Relaxed surfaces of HgMnFe4 (P4/nmm)

Miller indices refer to the conventional cell with roughly a = 2.9 Å, c = 19.3 Å. A slab's termination, or an adsorbate's site, needn't be the most stable one. Unless it was free, the lattice is the bulk crystal's, which may come from another functional.

A (001) slab (8 Fe, 2 Hg and 2 Mn atoms, net moment 25.9 μB), relaxed in RPBE:
12
Lattice="2.934 0 0 0 2.934 0 0 0 31.4346" pbc="T T F"
Hg 2.201 2.201 7.123
Mn 0.734 0.734 9.295
Fe 2.201 2.201 10.846
Fe 0.734 0.734 12.203
Fe 2.201 2.201 13.618
Fe 0.734 0.734 15.017
Fe 2.201 2.201 16.418
Fe 0.734 0.734 17.816
Fe 2.201 2.201 19.232
Fe 0.734 0.734 20.589
Mn 2.201 2.201 22.139
Hg 0.734 0.734 24.311

A (001) slab with O added as an adsorbate (32 Fe, 8 Hg, 8 Mn and 1 O atoms, net moment 103.7 μB), relaxed in RPBE with the first 40 atoms held:
49
Lattice="5.868 0 0 0 5.868 0 0 0 31.4346" pbc="T T F"
Hg 2.201 2.201 5.873
Hg 5.135 2.201 5.873
Hg 2.201 5.135 5.873
Hg 5.135 5.135 5.873
Mn 0.734 0.734 8.045
Mn 3.668 0.734 8.045
Mn 0.734 3.668 8.045
Mn 3.668 3.668 8.045
Fe 2.201 2.201 9.596
Fe 5.135 2.201 9.596
Fe 2.201 5.135 9.596
Fe 5.135 5.135 9.596
Fe 0.734 0.734 10.953
Fe 3.668 0.734 10.953
Fe 0.734 3.668 10.953
Fe 3.668 3.668 10.953
Fe 2.201 2.201 12.368
Fe 5.135 2.201 12.368
Fe 2.201 5.135 12.368
Fe 5.135 5.135 12.368
Fe 0.734 0.734 13.767
Fe 3.668 0.734 13.767
Fe 0.734 3.668 13.767
Fe 3.668 3.668 13.767
Fe 2.201 2.201 15.168
Fe 5.135 2.201 15.168
Fe 2.201 5.135 15.168
Fe 5.135 5.135 15.168
Fe 0.734 0.734 16.566
Fe 3.668 0.734 16.566
Fe 0.734 3.668 16.566
Fe 3.668 3.668 16.566
Fe 2.201 2.201 17.982
Fe 5.135 2.201 17.982
Fe 2.201 5.135 17.982
Fe 5.135 5.135 17.982
Fe 0.734 0.734 19.339
Fe 3.668 0.734 19.339
Fe 0.734 3.668 19.339
Fe 3.668 3.668 19.339
Mn 2.201 5.135 20.831
Mn 2.201 2.201 20.888
Mn 5.135 5.135 20.888
Mn 5.135 2.201 21.01
Hg 0.711 0.756 23.036
Hg 3.69 0.756 23.036
Hg 0.711 3.645 23.036
Hg 3.69 3.645 23.036
O 2.201 5.135 24.155

A (001) slab (32 Fe, 8 Hg and 8 Mn atoms, net moment 103.4 μB), relaxed in RPBE with the first 40 atoms held:
48
Lattice="5.868 0 0 0 5.868 0 0 0 31.4346" pbc="T T F"
Hg 2.201 2.201 5.873
Hg 5.135 2.201 5.873
Hg 2.201 5.135 5.873
Hg 5.135 5.135 5.873
Mn 0.734 0.734 8.045
Mn 3.668 0.734 8.045
Mn 0.734 3.668 8.045
Mn 3.668 3.668 8.045
Fe 2.201 2.201 9.596
Fe 5.135 2.201 9.596
Fe 2.201 5.135 9.596
Fe 5.135 5.135 9.596
Fe 0.734 0.734 10.953
Fe 3.668 0.734 10.953
Fe 0.734 3.668 10.953
Fe 3.668 3.668 10.953
Fe 2.201 2.201 12.368
Fe 5.135 2.201 12.368
Fe 2.201 5.135 12.368
Fe 5.135 5.135 12.368
Fe 0.734 0.734 13.767
Fe 3.668 0.734 13.767
Fe 0.734 3.668 13.767
Fe 3.668 3.668 13.767
Fe 2.201 2.201 15.168
Fe 5.135 2.201 15.168
Fe 2.201 5.135 15.168
Fe 5.135 5.135 15.168
Fe 0.734 0.734 16.566
Fe 3.668 0.734 16.566
Fe 0.734 3.668 16.566
Fe 3.668 3.668 16.566
Fe 2.201 2.201 17.982
Fe 5.135 2.201 17.982
Fe 2.201 5.135 17.982
Fe 5.135 5.135 17.982
Fe 0.734 0.734 19.339
Fe 3.668 0.734 19.339
Fe 0.734 3.668 19.339
Fe 3.668 3.668 19.339
Mn 2.201 2.201 20.889
Mn 5.135 2.201 20.885
Mn 2.201 5.135 20.889
Mn 5.135 5.135 20.889
Hg 0.734 0.733 23.057
Hg 3.667 0.733 23.057
Hg 0.734 3.668 23.057
Hg 3.667 3.668 23.057
